Relaxed structures from a DFT study of SiH2N(C(CH3)(NCH3))(CH3) adsorbed on Si-terminated MnP-type RhSi(011) (axes b < a < c)

They can include metastable forms and reference structures, such as a clean host or a free molecule. Learned potentials proposed many of the starting structures, and made any amorphous part.

A slab (C4H11N2Rh48Si49), relaxed in rev-vdW-DF2 with the first 48 atoms held:
114
Lattice="13.2151 0 0 -5.5688 11.9845 0 0 0 25" pbc="T T F"
Si 12.645 1.027 6
Si 5.431 1.414 6
Si 7.949 4.023 6
Si 0.735 4.41 6
Si 3.253 7.019 6
Si 9.255 7.406 6
Si -1.443 10.016 6
Si 4.559 10.403 6
Rh 10.353 0.718 6.726
Rh 1.421 2.201 6.726
Rh 5.657 3.714 6.726
Rh 9.94 5.197 6.726
Rh 0.961 6.71 6.726
Rh 5.244 8.194 6.726
Rh -3.735 9.707 6.726
Rh 0.548 11.19 6.726
Rh 3.475 0.243 6.992
Rh 7.711 1.756 6.992
Rh -1.221 3.239 6.992
Rh 3.015 4.752 6.992
Rh 7.298 6.235 6.992
Rh -1.681 7.748 6.992
Rh 2.602 9.231 6.992
Rh 6.838 10.744 6.992
Si 3.701 2.543 7.718
Si 9.702 2.93 7.718
Si -0.995 5.539 7.718
Si 5.006 5.926 7.718
Si 7.524 8.535 7.718
Si 0.31 8.922 7.718
Si 2.828 11.531 7.718
Si -4.386 11.918 7.718
Si 0.161 2.173 8.795
Si 6.162 2.559 8.795
Si 8.68 5.169 8.795
Si 1.466 5.556 8.795
Si 3.984 8.165 8.795
Si -3.23 8.552 8.795
Si -0.712 11.161 8.795
Si 5.289 11.548 8.795
Rh 6.848 0.35 9.521
Rh 11.084 1.863 9.521
Rh 2.152 3.346 9.521
Rh 6.388 4.859 9.521
Rh -2.544 6.343 9.521
Rh 1.692 7.856 9.521
Rh 5.975 9.339 9.521
Rh -3.004 10.852 9.521
Rh 4.221 1.394 9.726
Rh 8.443 2.92 9.739
Rh -0.476 4.393 9.736
Rh 8.042 7.387 9.731
Rh -0.946 8.906 9.733
Rh 3.351 10.386 9.725
Rh 7.571 11.913 9.74
Rh 3.742 5.907 9.774
Si 9.122 0.709 10.489
Si 1.933 1.079 10.463
Si 4.442 3.695 10.46
Si 10.447 4.082 10.488
Si -0.244 6.684 10.526
Si 5.76 7.081 10.472
Si 8.248 9.696 10.483
Si 1.067 10.067 10.469
Si 0.901 3.466 11.621
Si 9.441 6.466 11.648
Si 5.621 0.472 11.665
Si 11.691 0.81 11.665
Si 7.013 3.796 11.655
Si 2.268 6.846 11.661
Si 4.737 9.474 11.663
Si -2.386 9.752 11.653
Rh 3.317 0.149 12.241
Rh 7.694 1.591 12.28
Rh -1.384 3.187 12.277
Rh 7.143 6.171 12.268
Rh -1.659 7.548 12.264
Rh 2.446 9.173 12.255
Rh 6.836 10.581 12.275
Rh 2.939 4.626 12.407
Rh 0.715 1.171 12.484
Rh 4.984 2.664 12.501
Rh 9.226 4.169 12.51
Rh 4.528 7.163 12.473
Rh 8.834 8.63 12.507
Rh -0.17 10.14 12.454
Rh 4.136 11.647 12.516
Rh 0.331 5.638 12.692
Si 2.714 2.302 12.999
Si 5.266 4.958 13.021
Si 6.521 8.346 13.032
Si -4.148 10.935 13.035
Si 1.825 11.322 13.046
Si 9.931 1.961 13.058
Si -2.032 5.37 13.07
Si 0.538 7.986 13.26
Si 1.899 5.112 14.444
H 0.279 5.269 14.482
N 0.721 8.056 15.113
H -1.181 8.912 15.187
H 2.021 4.056 15.509
N 2.471 6.536 15.451
C -0.232 8.99 15.737
H 0.105 10.038 15.674
H 4.141 5.303 15.759
C 1.785 7.638 15.805
H 4.49 7.032 15.912
C 3.743 6.255 16.134
H -0.417 8.716 16.785
H 3.326 8.722 16.795
C 2.28 8.434 16.98
H 1.702 9.349 17.123
H 3.611 6.161 17.222
H 2.262 7.848 17.911

A slab (C4H11N2Rh48Si49), relaxed in rev-vdW-DF2 with the first 48 atoms held:
114
Lattice="13.2151 0 0 -5.5688 11.9845 0 0 0 25" pbc="T T F"
Si 12.645 1.027 6
Si 5.431 1.414 6
Si 7.949 4.023 6
Si 0.735 4.41 6
Si 3.253 7.019 6
Si 9.255 7.406 6
Si -1.443 10.016 6
Si 4.559 10.403 6
Rh 10.353 0.718 6.726
Rh 1.421 2.201 6.726
Rh 5.657 3.714 6.726
Rh 9.94 5.197 6.726
Rh 0.961 6.71 6.726
Rh 5.244 8.194 6.726
Rh -3.735 9.707 6.726
Rh 0.548 11.19 6.726
Rh 3.475 0.243 6.992
Rh 7.711 1.756 6.992
Rh -1.221 3.239 6.992
Rh 3.015 4.752 6.992
Rh 7.298 6.235 6.992
Rh -1.681 7.748 6.992
Rh 2.602 9.231 6.992
Rh 6.838 10.744 6.992
Si 3.701 2.543 7.718
Si 9.702 2.93 7.718
Si -0.995 5.539 7.718
Si 5.006 5.926 7.718
Si 7.524 8.535 7.718
Si 0.31 8.922 7.718
Si 2.828 11.531 7.718
Si -4.386 11.918 7.718
Si 0.161 2.173 8.795
Si 6.162 2.559 8.795
Si 8.68 5.169 8.795
Si 1.466 5.556 8.795
Si 3.984 8.165 8.795
Si -3.23 8.552 8.795
Si -0.712 11.161 8.795
Si 5.289 11.548 8.795
Rh 6.848 0.35 9.521
Rh 11.084 1.863 9.521
Rh 2.152 3.346 9.521
Rh 6.388 4.859 9.521
Rh -2.544 6.343 9.521
Rh 1.692 7.856 9.521
Rh 5.975 9.339 9.521
Rh -3.004 10.852 9.521
Rh 8.441 2.918 9.741
Rh -0.475 4.393 9.732
Rh 3.747 5.908 9.721
Rh 8.045 7.391 9.746
Rh -0.947 8.916 9.743
Rh 3.349 10.389 9.735
Rh 7.569 11.907 9.732
Rh 4.215 1.399 9.765
Si 9.126 0.714 10.492
Si 1.921 1.1 10.47
Si 4.446 3.692 10.523
Si 10.451 4.08 10.478
Si -0.271 6.7 10.479
Si 5.747 7.072 10.48
Si 8.249 9.7 10.48
Si 1.06 10.065 10.468
Si 5.637 0.482 11.581
Si 2.308 6.773 11.646
Si 11.704 0.795 11.658
Si 0.936 3.441 11.651
Si 6.979 3.776 11.676
Si 9.43 6.451 11.667
Si 4.736 9.452 11.662
Si -2.393 9.775 11.655
Rh 3.031 4.569 12.234
Rh 7.7 1.584 12.301
Rh -1.37 3.159 12.265
Rh 7.12 6.138 12.281
Rh -1.683 7.57 12.277
Rh 2.429 9.15 12.256
Rh 6.83 10.566 12.27
Rh 3.356 0.13 12.365
Rh 0.727 1.147 12.466
Rh 9.229 4.154 12.487
Rh 0.32 5.623 12.495
Rh 4.528 7.162 12.497
Rh 8.831 8.627 12.501
Rh -0.166 10.168 12.502
Rh 4.147 11.632 12.511
Rh 4.971 2.555 12.756
Si 9.945 1.953 13.048
Si -1.989 5.333 13.032
Si 0.543 7.938 13.038
Si 6.525 8.329 13.034
Si 1.862 11.318 12.998
Si 5.202 4.956 13.065
Si -4.174 10.928 13.066
Si 2.602 2.439 13.27
Si 4.593 0.674 14.264
H 5.333 2.272 14.403
H 1.267 4.363 14.639
H 0.156 11.978 14.969
N 2.24 2.566 15.093
C 1.357 3.673 15.491
N 3.47 0.698 15.719
H 0.349 3.316 15.751
C 2.554 1.636 15.999
H -1.464 10.704 15.996
H 1.789 4.239 16.33
C -1.993 11.482 16.562
H -2.986 11.085 16.816
H 0.813 1.278 17.197
C 1.851 1.63 17.326
H -1.424 11.676 17.485
H 1.797 2.644 17.739
H 2.35 0.986 18.054

A slab (C4H11N2Rh48Si49), relaxed in rev-vdW-DF2 with the first 48 atoms held:
114
Lattice="13.2151 0 0 -5.5688 11.9845 0 0 0 25" pbc="T T F"
Si 12.645 1.027 6
Si 5.431 1.414 6
Si 7.949 4.023 6
Si 0.735 4.41 6
Si 3.253 7.019 6
Si 9.255 7.406 6
Si -1.443 10.016 6
Si 4.559 10.403 6
Rh 10.353 0.718 6.726
Rh 1.421 2.201 6.726
Rh 5.657 3.714 6.726
Rh 9.94 5.197 6.726
Rh 0.961 6.71 6.726
Rh 5.244 8.194 6.726
Rh -3.735 9.707 6.726
Rh 0.548 11.19 6.726
Rh 3.475 0.243 6.992
Rh 7.711 1.756 6.992
Rh -1.221 3.239 6.992
Rh 3.015 4.752 6.992
Rh 7.298 6.235 6.992
Rh -1.681 7.748 6.992
Rh 2.602 9.231 6.992
Rh 6.838 10.744 6.992
Si 3.701 2.543 7.718
Si 9.702 2.93 7.718
Si -0.995 5.539 7.718
Si 5.006 5.926 7.718
Si 7.524 8.535 7.718
Si 0.31 8.922 7.718
Si 2.828 11.531 7.718
Si -4.386 11.918 7.718
Si 0.161 2.173 8.795
Si 6.162 2.559 8.795
Si 8.68 5.169 8.795
Si 1.466 5.556 8.795
Si 3.984 8.165 8.795
Si -3.23 8.552 8.795
Si -0.712 11.161 8.795
Si 5.289 11.548 8.795
Rh 6.848 0.35 9.521
Rh 11.084 1.863 9.521
Rh 2.152 3.346 9.521
Rh 6.388 4.859 9.521
Rh -2.544 6.343 9.521
Rh 1.692 7.856 9.521
Rh 5.975 9.339 9.521
Rh -3.004 10.852 9.521
Rh 4.222 1.395 9.736
Rh 8.441 2.92 9.732
Rh -0.473 4.388 9.717
Rh 3.746 5.914 9.733
Rh 8.051 7.392 9.74
Rh 3.35 10.382 9.733
Rh 7.571 11.91 9.735
Rh -0.953 8.899 9.771
Si 9.125 0.709 10.486
Si 1.934 1.084 10.486
Si 4.425 3.704 10.483
Si 10.459 4.086 10.467
Si -0.268 6.686 10.464
Si 5.756 7.072 10.477
Si 8.251 9.702 10.464
Si 1.069 10.071 10.475
Si -2.379 9.8 11.642
Si 5.618 0.465 11.667
Si 11.711 0.792 11.668
Si 0.914 3.464 11.658
Si 6.997 3.782 11.663
Si 9.463 6.41 11.672
Si 2.317 6.784 11.655
Si 4.744 9.455 11.659
Rh -1.385 3.164 12.227
Rh 3.322 0.167 12.279
Rh 7.708 1.573 12.274
Rh 3.002 4.581 12.266
Rh 7.143 6.151 12.267
Rh 2.454 9.152 12.273
Rh 6.845 10.559 12.258
Rh 9.224 4.146 12.446
Rh -1.763 7.588 12.41
Rh 0.72 1.167 12.505
Rh 5.006 2.641 12.505
Rh 0.282 5.641 12.477
Rh 4.541 7.154 12.495
Rh 8.839 8.615 12.488
Rh -0.151 10.138 12.485
Rh 4.15 11.628 12.505
Si 9.945 1.955 13.04
Si 2.707 2.347 13.044
Si 5.241 4.944 13.047
Si 0.58 7.922 13.029
Si 6.534 8.33 13.014
Si -4.154 10.94 13.026
Si 1.839 11.328 13.038
Si -1.981 5.295 13.262
Si -2.19 8.064 14.645
N -2.238 5.159 15.11
H -2.597 9.433 15.1
H -0.668 3.783 15.217
N 9.725 7.058 15.501
H -1.034 7.69 15.539
H 10.982 3.067 15.627
C -1.619 3.978 15.73
H 8.487 8.731 15.696
C 9.97 5.776 15.76
H 7.62 7.181 15.763
C 8.54 7.703 16.07
H 8.069 5.067 16.377
C 9.109 5.04 16.741
H 9.404 3.993 16.841
H -1.416 4.174 16.792
H 8.592 7.731 17.17
H 9.12 5.517 17.733

A slab (C4H11N2Rh48Si49), relaxed in rev-vdW-DF2 with the first 48 atoms held:
114
Lattice="13.2151 0 0 -5.5688 11.9845 0 0 0 25" pbc="T T F"
Si 12.645 1.027 6
Si 5.431 1.414 6
Si 7.949 4.023 6
Si 0.735 4.41 6
Si 3.253 7.019 6
Si 9.255 7.406 6
Si -1.443 10.016 6
Si 4.559 10.403 6
Rh 10.353 0.718 6.726
Rh 1.421 2.201 6.726
Rh 5.657 3.714 6.726
Rh 9.94 5.197 6.726
Rh 0.961 6.71 6.726
Rh 5.244 8.194 6.726
Rh -3.735 9.707 6.726
Rh 0.548 11.19 6.726
Rh 3.475 0.243 6.992
Rh 7.711 1.756 6.992
Rh -1.221 3.239 6.992
Rh 3.015 4.752 6.992
Rh 7.298 6.235 6.992
Rh -1.681 7.748 6.992
Rh 2.602 9.231 6.992
Rh 6.838 10.744 6.992
Si 3.701 2.543 7.718
Si 9.702 2.93 7.718
Si -0.995 5.539 7.718
Si 5.006 5.926 7.718
Si 7.524 8.535 7.718
Si 0.31 8.922 7.718
Si 2.828 11.531 7.718
Si -4.386 11.918 7.718
Si 0.161 2.173 8.795
Si 6.162 2.559 8.795
Si 8.68 5.169 8.795
Si 1.466 5.556 8.795
Si 3.984 8.165 8.795
Si -3.23 8.552 8.795
Si -0.712 11.161 8.795
Si 5.289 11.548 8.795
Rh 6.848 0.35 9.521
Rh 11.084 1.863 9.521
Rh 2.152 3.346 9.521
Rh 6.388 4.859 9.521
Rh -2.544 6.343 9.521
Rh 1.692 7.856 9.521
Rh 5.975 9.339 9.521
Rh -3.004 10.852 9.521
Rh 4.224 1.401 9.741
Rh 8.445 2.922 9.743
Rh -0.476 4.393 9.739
Rh 8.054 7.39 9.732
Rh -0.95 8.912 9.739
Rh 3.352 10.381 9.731
Rh 7.567 11.91 9.728
Rh 3.756 5.946 9.765
Si 5.776 7.096 10.438
Si 9.126 0.704 10.478
Si 1.928 1.082 10.488
Si 4.41 3.709 10.487
Si 10.444 4.08 10.491
Si -0.275 6.701 10.487
Si 8.242 9.708 10.465
Si 1.062 10.068 10.481
Si 6.964 3.76 11.644
Si 9.472 6.447 11.627
Si 5.607 0.446 11.662
Si 11.696 0.781 11.659
Si 0.899 3.438 11.669
Si 2.28 6.751 11.668
Si 4.762 9.405 11.683
Si -2.382 9.787 11.674
Rh 7.189 6.096 12.209
Rh 6.831 10.556 12.239
Rh 3.305 0.162 12.27
Rh 7.702 1.568 12.257
Rh -1.409 3.159 12.271
Rh 2.972 4.528 12.271
Rh -1.692 7.572 12.281
Rh 2.45 9.131 12.255
Rh 4.508 7.027 12.45
Rh 8.826 8.608 12.446
Rh 0.697 1.149 12.499
Rh 5 2.623 12.491
Rh 9.212 4.163 12.544
Rh 0.294 5.621 12.506
Rh -0.152 10.142 12.502
Rh 4.136 11.604 12.491
Si 9.926 1.926 13.038
Si 0.539 7.931 13.042
Si -4.177 10.909 13.047
Si 1.843 11.316 13.034
Si 2.681 2.33 13.076
Si -1.994 5.335 13.071
Si 5.168 4.903 13.168
Si 6.536 8.321 13.154
Si 7.47 5.588 14.47
C 4.959 7.027 14.609
N 5.943 8.04 14.771
N 5.612 5.553 14.874
H 7.781 4.196 14.952
H 2.951 6.434 15.181
H 3.266 8.18 15.174
H 8.148 6.512 15.429
C 3.699 7.2 15.425
H 7.017 9.432 15.875
C 6.203 8.709 16.032
H 5.682 3.854 16.111
H 4.109 4.688 16.116
C 5.197 4.84 16.102
H 5.321 9.265 16.393
H 3.895 7.176 16.512
H 6.522 8.001 16.817
H 5.503 5.397 17

A slab (C4H11N2Rh48Si49), relaxed in rev-vdW-DF2 with the first 48 atoms held:
114
Lattice="13.2151 0 0 -5.5688 11.9845 0 0 0 25" pbc="T T F"
Si 12.645 1.027 6
Si 5.431 1.414 6
Si 7.949 4.023 6
Si 0.735 4.41 6
Si 3.253 7.019 6
Si 9.255 7.406 6
Si -1.443 10.016 6
Si 4.559 10.403 6
Rh 10.353 0.718 6.726
Rh 1.421 2.201 6.726
Rh 5.657 3.714 6.726
Rh 9.94 5.197 6.726
Rh 0.961 6.71 6.726
Rh 5.244 8.194 6.726
Rh -3.735 9.707 6.726
Rh 0.548 11.19 6.726
Rh 3.475 0.243 6.992
Rh 7.711 1.756 6.992
Rh -1.221 3.239 6.992
Rh 3.015 4.752 6.992
Rh 7.298 6.235 6.992
Rh -1.681 7.748 6.992
Rh 2.602 9.231 6.992
Rh 6.838 10.744 6.992
Si 3.701 2.543 7.718
Si 9.702 2.93 7.718
Si -0.995 5.539 7.718
Si 5.006 5.926 7.718
Si 7.524 8.535 7.718
Si 0.31 8.922 7.718
Si 2.828 11.531 7.718
Si -4.386 11.918 7.718
Si 0.161 2.173 8.795
Si 6.162 2.559 8.795
Si 8.68 5.169 8.795
Si 1.466 5.556 8.795
Si 3.984 8.165 8.795
Si -3.23 8.552 8.795
Si -0.712 11.161 8.795
Si 5.289 11.548 8.795
Rh 6.848 0.35 9.521
Rh 11.084 1.863 9.521
Rh 2.152 3.346 9.521
Rh 6.388 4.859 9.521
Rh -2.544 6.343 9.521
Rh 1.692 7.856 9.521
Rh 5.975 9.339 9.521
Rh -3.004 10.852 9.521
Rh 4.221 1.394 9.726
Rh 8.443 2.92 9.739
Rh -0.476 4.393 9.736
Rh 8.042 7.387 9.731
Rh -0.946 8.906 9.733
Rh 3.351 10.386 9.725
Rh 7.571 11.913 9.74
Rh 3.742 5.907 9.774
Si 9.122 0.709 10.489
Si 1.933 1.079 10.463
Si 4.442 3.695 10.46
Si 10.447 4.082 10.488
Si -0.244 6.684 10.527
Si 5.76 7.081 10.472
Si 8.248 9.696 10.483
Si 1.067 10.067 10.47
Si 0.901 3.466 11.621
Si 9.441 6.466 11.648
Si 5.621 0.471 11.665
Si 11.691 0.809 11.665
Si 7.013 3.796 11.655
Si 2.268 6.846 11.662
Si 4.737 9.473 11.663
Si -2.385 9.752 11.654
Rh 3.317 0.149 12.241
Rh 7.695 1.591 12.28
Rh -1.384 3.187 12.277
Rh 7.143 6.171 12.268
Rh -1.659 7.548 12.265
Rh 2.446 9.173 12.256
Rh 6.836 10.581 12.275
Rh 2.938 4.626 12.407
Rh 0.715 1.171 12.483
Rh 4.984 2.664 12.501
Rh 9.226 4.169 12.51
Rh 4.528 7.163 12.473
Rh 8.834 8.63 12.507
Rh -0.17 10.14 12.455
Rh 4.136 11.647 12.516
Rh 0.33 5.637 12.692
Si 2.714 2.301 12.999
Si 5.266 4.958 13.021
Si 6.521 8.346 13.032
Si -4.148 10.935 13.035
Si 1.825 11.322 13.047
Si 9.931 1.961 13.058
Si -2.032 5.37 13.07
Si 0.539 7.986 13.261
Si 1.898 5.109 14.444
H 0.278 5.27 14.482
N 0.725 8.055 15.115
H -1.177 8.912 15.195
H 2.016 4.05 15.507
N 2.471 6.53 15.453
C -0.226 8.989 15.742
H 0.112 10.037 15.677
H 4.137 5.29 15.763
C 1.788 7.634 15.806
H 4.493 7.019 15.912
C 3.743 6.245 16.135
H -0.408 8.716 16.79
H 3.334 8.712 16.796
C 2.286 8.429 16.981
H 1.712 9.347 17.122
H 3.611 6.154 17.224
H 2.265 7.845 17.913
